Relaxed structures from a DFT study of Mn on C's site in SiC (P63mc)

They can include metastable forms and reference structures, such as a clean host or a free molecule. Learned potentials proposed many of the starting structures, and made any amorphous part.

A periodic cell (C47MnSi48, charge -1, atomic moments summing to 1.5 μB), relaxed in r2SCAN:
96
Lattice="0 0 10.0772 9.2335 5.3309 0 0 10.6619 0" pbc="T T T"
C 1.558 2.677 1.869
C 3.086 5.339 1.872
C 6.158 5.331 1.874
C 1.541 7.99 1.876
C 4.609 8.001 1.874
C 7.676 8.004 1.866
C 3.076 10.662 1.875
C 6.151 10.666 1.877
C 9.232 10.66 1.875
C 4.628 13.33 1.872
C 7.694 13.316 1.874
C 9.231 15.972 1.866
Si -0.001 1.777 2.442
Si 4.619 4.444 2.509
Si 1.548 4.453 2.5
Si 0 7.104 2.512
Si 3.078 7.11 2.514
Si 6.143 7.109 2.506
Si 1.538 9.765 2.508
Si 4.613 9.775 2.512
Si 7.687 9.776 2.509
Si 3.091 12.442 2.501
Si 6.157 12.437 2.514
Si 7.69 15.091 2.506
C 4.625 4.448 4.402
C 1.561 4.483 4.377
C 3.075 7.116 4.404
C 6.115 7.109 4.384
C 1.547 9.751 4.388
C 4.606 9.778 4.405
C 7.678 9.791 4.389
C 3.122 12.439 4.378
C 6.159 12.43 4.405
C 9.232 12.427 4.405
C 7.674 15.066 4.383
Si 1.665 2.741 5.042
Si -0.001 5.31 5.027
Si 3.094 5.345 5.026
Si 6.176 5.341 5.027
Si 1.534 7.985 5.031
Si 4.601 8.007 5.03
Si 3.06 10.672 5.027
Si 6.143 10.662 5.032
Si 4.635 13.335 5.026
Si 7.695 13.307 5.029
Si 7.599 8.032 5.059
Si 9.215 15.886 5.057
Mn 0.026 1.789 6.09
C -0.001 5.34 6.915
C 3.084 5.34 6.914
C 6.151 5.328 6.914
C 1.538 7.983 6.917
C 4.599 7.999 6.916
C 3.087 10.656 6.915
C 6.144 10.668 6.918
C 4.627 13.329 6.914
C 7.688 13.312 6.917
C 1.618 2.709 6.957
C 7.612 8.049 6.995
C 0.007 10.564 6.992
Si 1.545 6.217 7.542
Si 4.619 6.228 7.544
Si 3.068 8.879 7.543
Si 7.686 11.545 7.543
Si 4.619 11.557 7.543
Si 6.164 14.213 7.544
Si 3.104 3.569 7.55
Si 7.679 6.212 7.562
Si 6.127 8.895 7.554
Si 9.21 8.92 7.586
Si 1.562 11.511 7.59
Si 9.229 14.186 7.553
C 3.102 3.569 9.445
C 1.545 6.212 9.44
C 4.623 6.23 9.441
C 0.002 8.857 9.448
C 3.068 8.888 9.441
C 6.133 8.899 9.448
C 7.692 11.539 9.442
C 4.614 11.559 9.441
C 6.168 14.215 9.441
C 1.54 0.892 9.464
C 0.004 3.553 9.463
C 7.695 6.219 9.453
Si 1.556 2.676 10.061
Si 4.625 2.674 10.066
Si 0.002 5.332 10.069
Si 3.089 5.335 10.066
Si 6.157 5.332 10.065
Si 1.536 7.987 10.068
Si 4.609 8.006 10.067
Si 7.681 8.001 10.057
Si 3.08 10.664 10.07
Si 6.146 10.664 10.069
Si 7.699 13.315 10.067
Si 9.23 15.977 10.057

A periodic cell (C47MnSi48, atomic moments summing to 1.1 μB), relaxed in r2SCAN:
96
Lattice="0 0 10.0772 9.2335 5.3309 0 0 10.6619 0" pbc="T T T"
Si 1.53 2.661 0.028
Si 9.231 5.343 0.028
Si 7.707 7.987 0.027
C 1.537 2.666 1.94
C 4.625 2.67 1.873
C 3.086 5.338 1.871
C 6.153 5.33 1.88
C 9.231 5.335 1.941
C 1.537 7.989 1.875
C 4.609 8.002 1.871
C 7.699 7.993 1.94
C 3.076 10.662 1.883
C 6.148 10.664 1.874
C 9.232 10.662 1.881
C 7.694 13.317 1.871
Si 4.617 4.444 2.511
Si 1.55 4.464 2.504
Si 3.077 7.111 2.51
Si 6.133 7.108 2.509
Si 1.542 9.758 2.513
Si 4.612 9.774 2.512
Si 7.683 9.785 2.513
Si 3.097 12.44 2.507
Si 6.155 12.435 2.51
Si 9.231 12.436 2.512
Si 7.68 15.083 2.507
Si 0 1.777 2.728
C 4.622 4.447 4.409
C 1.586 4.541 4.382
C 3.075 7.122 4.405
C 6.064 7.106 4.386
C 1.561 9.719 4.395
C 4.603 9.779 4.409
C 7.658 9.823 4.394
C 3.168 12.437 4.387
C 6.157 12.427 4.405
C 9.23 12.427 4.409
C 7.635 15.016 4.383
Si 1.78 2.823 4.984
Si 6.166 5.338 5.029
Si 3.112 5.373 5.033
Si 1.54 7.965 5.035
Si 4.578 8.013 5.032
Si 7.518 8.063 4.988
Si 9.23 10.647 5.03
Si 3.062 10.668 5.031
Si 6.128 10.677 5.034
Si 4.662 13.337 5.033
Si 7.683 13.279 5.032
Si 9.188 15.781 4.99
Mn 0.055 1.788 5.569
C 1.549 2.669 6.917
C 0 5.334 6.916
C 3.082 5.336 6.922
C 6.153 5.328 6.915
C 1.536 7.994 6.923
C 4.614 7.998 6.922
C 7.689 7.992 6.935
C 3.081 10.659 6.917
C 6.152 10.659 6.922
C 4.621 13.327 6.922
C 7.694 13.321 6.922
C 9.228 15.983 6.936
Si 3.08 3.555 7.55
Si 1.541 6.22 7.552
Si 4.619 6.223 7.553
Si 7.676 6.208 7.559
Si 3.077 8.883 7.552
Si 6.162 8.88 7.552
Si 9.227 8.909 7.56
Si 1.56 11.53 7.567
Si 4.619 11.55 7.552
Si 7.693 11.547 7.552
Si 6.159 14.214 7.553
Si 9.232 14.218 7.554
C 6.16 3.556 9.443
C 1.54 6.217 9.444
C 4.621 6.222 9.443
C 3.076 8.887 9.444
C 7.696 11.546 9.443
C 4.615 11.551 9.444
C 1.537 0.892 9.464
C 0.004 3.55 9.46
C 3.076 3.553 9.456
C 7.697 6.22 9.462
C 0.001 8.891 9.459
C 6.164 8.881 9.458
Si 4.621 2.667 10.067
Si 0 5.332 10.073
Si 3.082 5.334 10.067
Si 6.156 5.331 10.073
Si 1.538 7.994 10.069
Si 4.615 7.999 10.067
Si 3.079 10.661 10.075
Si 6.154 10.661 10.068
Si 7.695 13.323 10.068

A periodic cell (C47MnSi48, charge +2, atomic moments summing to 1 μB), relaxed in r2SCAN:
96
Lattice="0 0 10.0772 9.2335 5.3309 0 0 10.6619 0" pbc="T T T"
Si 0.01 5.342 0.006
Si 1.556 8 0.012
Si 3.094 10.664 0.006
Si 6.168 10.673 0.012
C 1.662 2.736 1.823
C 0.011 0.017 1.941
C 0.013 5.337 1.895
C 6.148 5.325 1.877
C 3.099 5.351 1.888
C 1.552 8.005 1.899
C 4.612 8.018 1.881
C 7.715 7.996 1.941
C 3.091 10.668 1.895
C 6.171 10.667 1.899
C 4.646 13.333 1.888
C 7.712 13.311 1.881
Si 0.173 1.876 2.252
Si 4.615 4.441 2.52
Si 1.564 4.487 2.506
Si 0.019 7.114 2.525
Si 3.087 7.12 2.523
Si 6.1 7.11 2.482
Si 1.569 9.769 2.547
Si 4.632 9.786 2.525
Si 7.707 9.8 2.547
Si 3.129 12.437 2.506
Si 6.171 12.439 2.523
Si 7.669 15.054 2.482
Mn 8.129 6.471 3.74
C 1.523 4.441 4.399
C 4.606 4.435 4.415
C 7.673 4.467 4.399
C 0.015 7.124 4.42
C 3.101 7.104 4.417
C 6.168 7.076 4.399
C 1.58 9.75 4.435
C 4.638 9.777 4.42
C 7.695 9.82 4.435
C 3.069 12.424 4.399
C 6.164 12.458 4.417
Si 1.579 2.688 5.04
Si 4.619 2.67 5.047
Si 3.084 5.33 5.047
Si 6.114 5.306 5.084
Si 0.004 5.354 5.056
Si 1.563 7.98 5.061
Si 4.63 8.007 5.054
Si 7.64 8.105 5.143
Si 0.067 10.56 5.142
Si 3.101 10.652 5.056
Si 6.154 10.689 5.061
Si 7.711 13.332 5.054
C 1.522 2.654 6.915
C 0.011 5.339 6.936
C 3.082 5.335 6.924
C 6.162 5.333 6.945
C 1.551 7.994 6.941
C 4.631 8 6.934
C 3.091 10.666 6.936
C 6.161 10.672 6.942
C 4.623 13.327 6.924
C 7.706 13.336 6.934
C 7.695 8.012 6.979
C 0.015 10.653 6.979
Si 3.099 3.565 7.539
Si 0.005 3.572 7.574
Si 1.549 6.223 7.572
Si 4.619 6.226 7.567
Si 7.7 6.221 7.569
Si 0.016 8.869 7.586
Si 3.087 8.888 7.567
Si 6.151 8.905 7.586
Si 1.558 11.543 7.574
Si 4.625 11.556 7.572
Si 7.703 11.554 7.567
Si 6.164 14.212 7.567
C 3.109 3.571 9.425
C 1.553 0.899 9.466
C 0.017 3.559 9.466
C 1.55 6.225 9.463
C 4.626 6.231 9.455
C 7.699 6.221 9.464
C 0.014 8.887 9.479
C 3.087 8.893 9.456
C 6.165 8.894 9.479
C 4.628 11.556 9.463
C 7.707 11.553 9.456
C 6.172 14.216 9.455
Si 1.587 2.692 10.018
Si 0.002 0.006 10.067
Si 3.091 5.345 10.073
Si 6.152 5.328 10.066
Si 4.617 8.007 10.074
Si 7.702 7.994 10.067
Si 4.636 13.33 10.073
Si 7.705 13.321 10.074

A periodic cell (C47MnSi48, charge +2, atomic moments summing to 2.8 μB), relaxed in r2SCAN:
96
Lattice="0 0 10.0772 9.2335 5.3309 0 0 10.6619 0" pbc="T T T"
Si 0.013 5.343 0.002
Si 1.556 7.997 0.01
Si 4.617 8.007 0
Si 3.095 10.665 0.002
Si 6.165 10.675 0.01
Si 7.705 13.321 0
C 1.649 2.728 1.825
C 0.016 5.341 1.89
C 3.102 5.348 1.885
C 6.166 5.336 1.887
C 1.557 8.002 1.896
C 4.619 8.017 1.888
C 7.718 8.013 1.893
C 0.026 10.672 1.893
C 3.096 10.669 1.89
C 6.171 10.673 1.896
C 4.644 13.338 1.885
C 7.715 13.317 1.888
Si 0.15 1.862 2.259
Si 4.625 4.446 2.516
Si 1.564 4.481 2.503
Si 0.022 7.114 2.523
Si 3.091 7.115 2.521
Si 6.13 7.125 2.477
Si 1.572 9.769 2.526
Si 4.634 9.788 2.524
Si 7.708 9.803 2.526
Si 3.124 12.44 2.503
Si 6.169 12.445 2.521
Si 7.697 15.073 2.477
Mn 8.159 6.488 3.915
C 1.518 4.434 4.396
C 4.612 4.439 4.41
C 7.7 4.449 4.419
C 0.013 7.122 4.418
C 3.096 7.092 4.415
C 6.165 7.108 4.42
C 1.606 9.725 4.422
C 4.636 9.777 4.418
C 7.687 9.855 4.422
C 3.061 12.424 4.395
C 6.15 12.46 4.414
Si 1.541 2.666 5.024
Si 4.609 2.672 5.043
Si 3.081 5.32 5.043
Si 6.115 5.306 5.087
Si 0.009 5.359 5.05
Si 1.569 7.961 5.056
Si 4.611 8.007 5.054
Si 3.107 10.654 5.05
Si 6.14 10.704 5.056
Si 7.702 13.315 5.054
Si 7.582 8.197 5.184
Si 0.118 10.464 5.183
C 1.513 2.65 6.908
C 0.008 5.338 6.931
C 3.081 5.332 6.92
C 6.16 5.332 6.944
C 1.549 7.99 6.938
C 4.622 7.999 6.934
C 3.089 10.664 6.931
C 6.156 10.672 6.938
C 4.62 13.328 6.92
C 7.701 13.329 6.934
C 7.685 8.023 6.998
C 0.019 10.638 6.998
Si 3.091 3.561 7.535
Si 0.008 3.575 7.575
Si 1.549 6.218 7.569
Si 4.617 6.224 7.568
Si 7.698 6.22 7.569
Si 0.012 8.851 7.595
Si 3.082 8.887 7.567
Si 6.134 8.91 7.595
Si 1.562 11.545 7.574
Si 4.622 11.558 7.569
Si 7.699 11.551 7.567
Si 6.161 14.211 7.568
C 3.106 3.569 9.423
C 1.559 0.9 9.458
C 0.022 3.564 9.458
C 1.553 6.224 9.459
C 4.629 6.231 9.457
C 7.706 6.224 9.458
C 0.013 8.877 9.475
C 3.086 8.893 9.456
C 6.157 8.899 9.475
C 4.629 11.558 9.459
C 7.706 11.551 9.457
C 6.173 14.219 9.457
Si 1.584 2.691 10.021
Si 3.091 5.342 10.07
Si 6.161 5.333 10.068
Si 7.703 8.007 10.051
Si 0.014 10.662 10.051
Si 4.634 13.332 10.07

A periodic cell (C47MnSi48, charge +4, atomic moments summing to 1.1 μB), relaxed in r2SCAN:
96
Lattice="0 0 10.0772 9.2335 5.3309 0 0 10.6619 0" pbc="T T T"
Si 3.09 5.346 0
Si 1.554 8.001 0.001
Si 6.169 10.67 0.001
Si 4.638 13.327 0
C 1.644 2.724 1.851
C 0.019 5.328 1.892
C 6.181 5.344 1.919
C 9.225 5.341 1.937
C 3.104 5.35 1.892
C 1.539 8.009 1.892
C 4.577 8.034 1.865
C 7.7 7.981 1.936
C 3.087 10.677 1.893
C 6.168 10.652 1.892
C 4.648 13.337 1.892
C 7.709 13.272 1.865
Si 0.154 1.865 2.25
Si 6.042 7.154 2.44
Si 7.679 14.98 2.44
Si 4.614 4.439 2.535
Si 1.569 4.485 2.507
Si 0.023 7.099 2.52
Si 3.067 7.121 2.516
Si 1.575 9.77 2.538
Si 4.622 9.795 2.52
Si 7.712 9.804 2.538
Si 3.131 12.441 2.507
Si 6.164 12.42 2.516
Mn 7.913 6.343 3.549
C 4.602 4.433 4.421
C 1.534 4.451 4.404
C 7.674 4.458 4.394
C 0.011 7.119 4.414
C 3.09 7.115 4.411
C 6.161 7.079 4.394
C 1.566 9.775 4.42
C 4.633 9.775 4.414
C 7.71 9.793 4.42
C 3.084 12.427 4.404
C 6.17 12.443 4.411
Si 1.78 2.803 5.136
Si 6.087 5.289 5.101
Si 0.005 5.35 5.064
Si 3.098 5.357 5.063
Si 1.549 7.987 5.062
Si 4.601 8.021 5.06
Si 7.594 8.091 5.114
Si 0.034 10.525 5.114
Si 3.099 10.654 5.064
Si 6.154 10.673 5.062
Si 4.651 13.33 5.063
Si 7.71 13.299 5.06
C 0.011 0.012 6.945
C 1.54 2.664 6.935
C 0.012 5.339 6.934
C 3.087 5.342 6.934
C 6.16 5.332 6.948
C 1.55 8 6.936
C 4.632 7.997 6.93
C 7.711 7.996 6.944
C 3.093 10.666 6.934
C 6.165 10.667 6.936
C 4.633 13.328 6.934
C 7.705 13.337 6.931
Si 0.007 3.578 7.566
Si 3.127 3.58 7.571
Si 1.548 6.227 7.574
Si 4.622 6.23 7.576
Si 7.698 6.219 7.56
Si 0.015 8.873 7.571
Si 3.084 8.891 7.564
Si 6.154 8.9 7.571
Si 1.565 11.541 7.567
Si 7.705 11.55 7.564
Si 4.63 11.552 7.575
Si 6.17 14.212 7.576
C 3.107 3.569 9.448
C 3.084 8.895 9.449
C 7.708 11.547 9.449
C 1.549 0.895 9.461
C 0.013 3.557 9.46
C 1.552 6.226 9.462
C 4.632 6.229 9.466
C 7.702 6.222 9.45
C 0.011 8.891 9.468
C 6.168 8.888 9.467
C 4.63 11.555 9.463
C 6.173 14.221 9.467
Si 1.576 2.685 10.017
Si 9.232 5.337 10.041
Si 7.701 7.989 10.041
Si 0.012 5.342 10.076
Si 6.167 5.336 10.058
Si 4.61 8.011 10.053
Si 3.095 10.664 10.076
Si 7.706 13.311 10.053

A periodic cell (C47MnSi48, charge +5), relaxed in r2SCAN:
96
Lattice="0 0 10.0772 9.2335 5.3309 0 0 10.6619 0" pbc="T T T"
Si 6.12 5.31 0.016
Si 0.001 5.374 0.017
Si 3.116 10.64 0.017
C 1.551 2.673 1.909
C 4.613 2.665 1.874
C -0.001 5.343 1.889
C 3.076 5.329 1.875
C 6.145 5.324 1.888
C 1.537 7.999 1.873
C 4.619 7.996 1.874
C 7.681 8.003 1.909
C 3.088 10.655 1.889
C 6.157 10.659 1.874
C 7.695 13.329 1.874
C 9.232 15.977 1.909
Si 9.231 7.106 2.2
Si 4.603 4.435 2.508
Si 1.537 4.478 2.497
Si 3.076 7.109 2.498
Si 6.122 7.09 2.498
Si 1.568 9.754 2.498
Si 4.627 9.766 2.51
Si 7.693 9.809 2.497
Si 3.107 12.42 2.497
Si 6.155 12.437 2.497
Si 9.232 12.452 2.51
Si 7.662 15.084 2.498
C 4.614 4.441 4.405
C 1.54 4.471 4.393
C -0.001 7.111 4.406
C 3.077 7.111 4.394
C 6.128 7.095 4.39
C 1.563 9.758 4.391
C 4.619 9.772 4.406
C 7.693 9.802 4.39
C 3.102 12.426 4.393
C 6.157 12.436 4.393
C 7.669 15.087 4.391
Si 1.69 2.753 4.964
Si -0.001 5.348 5.026
Si 6.142 5.323 5.026
Si 3.099 5.35 5.022
Si 1.544 7.971 5.023
Si 4.589 8.006 5.023
Si 7.541 8.083 4.962
Si 3.092 10.653 5.026
Si 6.136 10.679 5.023
Si 4.644 13.336 5.022
Si 7.69 13.299 5.023
Si 9.232 15.817 4.965
Mn 0.003 1.78 6.124
C 0.007 0.041 6.923
C 1.506 2.645 6.931
C 3.066 5.337 6.909
C 6.136 5.319 6.918
C 0.001 5.359 6.918
C 1.553 8.01 6.91
C 4.624 7.983 6.909
C 7.734 7.98 6.921
C 3.103 10.648 6.918
C 6.175 10.665 6.91
C 4.617 13.313 6.909
C 7.687 13.339 6.909
Si 3.135 3.586 7.549
Si 1.547 6.236 7.565
Si 4.599 6.218 7.565
Si 0.003 8.818 7.551
Si 3.09 8.87 7.566
Si 6.099 8.919 7.551
Si 4.635 11.549 7.565
Si 7.688 11.568 7.566
Si 6.146 14.201 7.565
Si 0.001 3.69 7.67
Si 7.579 6.15 7.667
Si 1.656 11.482 7.67
C 3.072 3.551 9.433
C 6.15 3.552 9.444
C 1.538 6.226 9.444
C 4.612 6.215 9.444
C 0 8.89 9.433
C 3.085 8.883 9.445
C 6.161 8.882 9.433
C 4.623 11.545 9.444
C 7.697 11.557 9.445
C 0.001 3.565 9.495
C 7.687 6.214 9.493
C 1.549 11.545 9.494
Si 1.556 2.674 10.066
Si 3.071 5.342 10.071
Si 1.551 7.998 10.071
Si 4.612 7.985 10.072
Si 7.678 8.006 10.066
Si 0.001 10.642 10.066
Si 6.164 10.671 10.072
Si 4.623 13.315 10.071
Si 7.683 13.329 10.072

A periodic cell (C47MnSi48, charge +5, atomic moments summing to 1.7 μB), relaxed in r2SCAN:
96
Lattice="0 0 10.0772 9.2335 5.3309 0 0 10.6619 0" pbc="T T T"
Si 0.021 5.344 0.011
Si 3.099 5.351 0.011
Si 1.561 8.006 0.013
Si 3.102 10.67 0.011
Si 6.177 10.673 0.013
Si 4.647 13.332 0.011
C 1.648 2.727 1.856
C 0.021 5.33 1.898
C 6.186 5.348 1.922
C 9.227 5.344 1.94
C 3.106 5.353 1.896
C 1.54 8.011 1.896
C 4.577 8.038 1.869
C 7.703 7.983 1.939
C 3.089 10.679 1.897
C 6.17 10.654 1.897
C 4.651 13.34 1.896
C 7.71 13.27 1.869
Si 0.159 1.868 2.26
Si 6.044 7.16 2.445
Si 7.684 14.98 2.444
Si 4.619 4.444 2.541
Si 1.573 4.488 2.514
Si 0.027 7.101 2.527
Si 3.07 7.124 2.523
Si 1.578 9.774 2.544
Si 4.625 9.799 2.528
Si 7.715 9.805 2.544
Si 3.135 12.444 2.514
Si 6.166 12.422 2.523
Mn 7.909 6.343 3.548
C 4.603 4.434 4.425
C 1.534 4.452 4.408
C 7.676 4.46 4.398
C 0.013 7.119 4.418
C 3.093 7.117 4.414
C 6.163 7.082 4.399
C 1.567 9.776 4.423
C 4.633 9.778 4.419
C 7.711 9.795 4.423
C 3.084 12.429 4.408
C 6.172 12.446 4.414
Si 1.777 2.802 5.136
Si 6.089 5.29 5.102
Si 0.003 5.352 5.065
Si 3.097 5.357 5.063
Si 1.55 7.986 5.063
Si 4.603 8.023 5.061
Si 7.593 8.095 5.116
Si 0.035 10.524 5.116
Si 3.099 10.654 5.065
Si 6.153 10.676 5.063
Si 4.65 13.33 5.063
Si 7.712 13.301 5.061
C 0.01 0.013 6.947
C 1.54 2.665 6.938
C 0.015 5.34 6.937
C 3.09 5.343 6.936
C 6.162 5.334 6.949
C 1.552 8.001 6.937
C 4.634 8.001 6.934
C 7.712 7.997 6.947
C 3.093 10.669 6.936
C 6.167 10.669 6.937
C 4.634 13.33 6.935
C 7.707 13.339 6.933
Si 0.002 3.577 7.572
Si 3.119 3.578 7.575
Si 1.545 6.226 7.579
Si 4.621 6.23 7.579
Si 7.696 6.22 7.565
Si 0.013 8.874 7.576
Si 3.082 8.889 7.569
Si 6.152 8.901 7.576
Si 1.561 11.54 7.572
Si 4.625 11.552 7.579
Si 7.7 11.552 7.569
Si 6.167 14.214 7.578
C 3.109 3.571 9.449
C 1.551 0.897 9.463
C 0.015 3.558 9.463
C 1.553 6.227 9.463
C 4.633 6.232 9.467
C 7.706 6.224 9.453
C 0.012 8.892 9.469
C 3.084 8.897 9.452
C 6.17 8.89 9.469
C 7.71 11.547 9.451
C 4.631 11.557 9.463
C 6.175 14.223 9.466
Si 1.583 2.689 10.029
Si 0.006 0.01 10.052
Si 6.177 5.341 10.068
Si 4.617 8.017 10.063
Si 7.708 7.993 10.051
Si 7.715 13.314 10.063

A periodic cell (C47MnSi48, charge +3, atomic moments summing to 3.5 μB), relaxed in r2SCAN:
96
Lattice="0 0 10.0772 9.2335 5.3309 0 0 10.6619 0" pbc="T T T"
Si 1.556 2.665 0.003
Si 0.011 5.324 0.012
Si 3.077 5.31 0.009
Si 4.62 7.977 0.002
Si 6.16 10.645 0.008
Si 4.613 13.292 0.012
Si 7.688 13.291 0.009
Mn 8.01 5.993 1.436
C 1.603 2.696 1.895
C 0.008 5.304 1.901
C 3.089 5.335 1.895
C 6.131 5.305 1.899
C 1.509 7.987 1.884
C 4.598 7.987 1.892
C 7.694 7.987 1.894
C 6.141 10.611 1.895
C 3.054 10.657 1.886
C 7.679 13.227 1.9
C 4.626 13.301 1.901
Si 4.594 4.404 2.549
Si 1.564 4.466 2.54
Si 3.074 7.093 2.538
Si 4.612 9.751 2.536
Si 7.696 9.779 2.548
Si 3.099 12.429 2.545
Si 6.132 12.373 2.543
Si 9.23 12.393 2.545
Si 6.079 7.127 2.595
Si 1.614 9.709 2.559
Si 0.123 1.972 2.65
Si 7.572 14.874 2.664
C 1.546 4.428 4.426
C 4.614 4.42 4.43
C 3.077 7.091 4.421
C 6.153 7.086 4.448
C 1.529 9.759 4.41
C 4.612 9.75 4.419
C 7.694 9.753 4.428
C 3.083 12.422 4.429
C 6.153 12.407 4.429
C 9.232 12.41 4.429
C 0.021 1.777 4.47
C 7.681 15.05 4.484
Si 1.536 7.962 5.045
Si 3.091 10.65 5.045
Si 9.232 15.971 5.04
Si 1.576 2.67 5.077
Si 0.006 5.306 5.058
Si 3.079 5.316 5.057
Si 6.137 5.305 5.07
Si 4.604 7.984 5.063
Si 7.688 7.991 5.064
Si 6.151 10.636 5.057
Si 4.624 13.303 5.06
Si 7.691 13.262 5.083
C 1.556 2.659 6.947
C 0.006 5.309 6.939
C 3.084 5.312 6.937
C 1.55 7.971 6.925
C 4.618 7.976 6.938
C 7.7 7.978 6.947
C 0.011 10.637 6.934
C 3.09 10.636 6.924
C 6.16 10.637 6.937
C 4.622 13.303 6.94
C 6.155 5.305 6.951
C 7.694 13.286 6.953
Si 7.692 6.201 7.519
Si 0.008 8.831 7.517
Si 1.577 11.545 7.514
Si 0.015 3.542 7.56
Si 3.098 3.542 7.575
Si 1.546 6.193 7.565
Si 4.611 6.205 7.56
Si 3.084 8.863 7.56
Si 6.15 8.869 7.559
Si 4.629 11.528 7.565
Si 7.7 11.511 7.577
Si 6.157 14.179 7.562
C 0.016 8.817 9.434
C 1.603 11.552 9.425
C 0.023 3.546 9.458
C 3.091 3.537 9.469
C 1.55 6.196 9.462
C 4.612 6.206 9.455
C 7.7 6.201 9.456
C 3.086 8.863 9.459
C 6.152 8.87 9.454
C 4.629 11.525 9.463
C 7.703 11.524 9.471
C 6.157 14.173 9.459
Si 0.111 10.594 9.736
Si 6.082 5.26 10.029
Si 7.705 8.061 10.028
Si 1.563 7.957 10.072
Si 3.111 10.632 10.072

A periodic cell (C47MnSi48, charge +2, atomic moments summing to 2.7 μB), relaxed in r2SCAN:
96
Lattice="0 0 10.0772 9.2335 5.3309 0 0 10.6619 0" pbc="T T T"
Mn 8.064 6.017 1.381
C 1.523 7.999 1.85
C 1.61 2.705 1.869
C 0.023 5.316 1.868
C 3.102 5.349 1.865
C 6.161 5.329 1.866
C 4.613 8.004 1.862
C 7.702 8 1.865
C 6.156 10.634 1.865
C 3.07 10.677 1.851
C 4.644 13.322 1.868
C 7.698 13.255 1.869
Si 4.623 4.429 2.514
Si 1.575 4.469 2.511
Si 0.008 7.077 2.508
Si 3.09 7.113 2.505
Si 1.596 9.743 2.509
Si 4.622 9.767 2.505
Si 7.711 9.783 2.512
Si 6.153 12.401 2.511
Si 3.112 12.45 2.51
Si 0.124 1.949 2.632
Si 6.108 7.138 2.556
Si 7.616 14.921 2.629
C 1.562 4.445 4.398
C 4.632 4.438 4.398
C 0.013 7.094 4.395
C 3.092 7.108 4.389
C 6.171 7.104 4.416
C 1.537 9.778 4.378
C 4.627 9.766 4.389
C 7.708 9.769 4.396
C 3.099 12.44 4.396
C 6.168 12.424 4.398
C 0.038 1.798 4.46
C 7.699 15.069 4.458
Si 0.02 5.321 5.026
Si 3.096 5.332 5.024
Si 6.159 5.323 5.04
Si 1.55 7.98 5.009
Si 4.623 7.997 5.029
Si 7.708 8.006 5.04
Si 0.013 10.66 5.025
Si 3.101 10.667 5.01
Si 6.167 10.652 5.024
Si 4.639 13.321 5.027
Si 7.707 13.284 5.049
Si 1.588 2.684 5.05
C 1.574 2.67 6.918
C 0.023 5.323 6.908
C 3.103 5.326 6.907
C 6.176 5.321 6.922
C 1.566 7.987 6.889
C 4.635 7.99 6.907
C 7.718 7.99 6.922
C 0.027 10.65 6.905
C 3.103 10.651 6.889
C 6.177 10.651 6.906
C 4.64 13.32 6.909
C 7.713 13.303 6.917
Si 0.033 3.553 7.532
Si 3.111 3.554 7.544
Si 1.564 6.21 7.53
Si 4.633 6.218 7.531
Si 7.72 6.21 7.513
Si 0.027 8.853 7.5
Si 3.099 8.879 7.527
Si 6.17 8.881 7.53
Si 4.643 11.542 7.53
Si 7.717 11.53 7.543
Si 1.584 11.552 7.5
Si 6.178 14.196 7.534
C 0.035 3.556 9.428
C 3.108 3.551 9.438
C 1.565 6.207 9.428
C 4.624 6.221 9.426
C 7.706 6.218 9.422
C 0.036 8.827 9.39
C 3.101 8.879 9.426
C 6.163 8.887 9.424
C 4.646 11.543 9.428
C 7.718 11.535 9.437
C 1.611 11.558 9.39
C 6.178 14.192 9.43
Si 0.126 10.593 9.847
Si 6.113 5.287 10.001
Si 1.572 7.972 10.035
Si 7.714 8.063 9.999
Si 3.119 10.654 10.036
Si 1.569 2.666 10.053
Si 0.027 5.332 10.056
Si 3.093 5.324 10.055
Si 4.633 7.992 10.05
Si 6.175 10.66 10.055
Si 4.633 13.311 10.057
Si 7.715 13.308 10.053
